Relaxed surfaces of ScSi (Cmcm)

Miller indices refer to the conventional cell with roughly a = 4.0 Å, b = 9.9 Å, c = 3.7 Å. A slab's termination, or an adsorbate's site, needn't be the most stable one. Unless it was free, the lattice is the bulk crystal's, which may come from another functional.

A (010) slab with Si6 beyond the crystal's formula (Sc6Si12), relaxed in r2SCAN:
18
Lattice="3.6634 0 0 0 7.9848 0 0 0 26.3883" pbc="T T F"
Si 0.916 0.158 8.9
Si 0.916 3.834 8.9
Sc 2.748 1.996 9.669
Si 2.748 4.842 9.84
Si 2.748 7.135 9.84
Sc 0.916 0.06 11.823
Sc 0.916 3.933 11.823
Si 2.748 5.989 12.25
Si 2.748 1.996 12.521
Si 0.916 5.989 13.867
Si 0.916 1.996 14.138
Sc 2.748 4.052 14.565
Sc 2.748 7.925 14.565
Si 0.916 0.85 16.549
Si 0.916 3.143 16.549
Sc 0.916 5.989 16.719
Si 2.748 4.15 17.488
Si 2.748 7.827 17.488
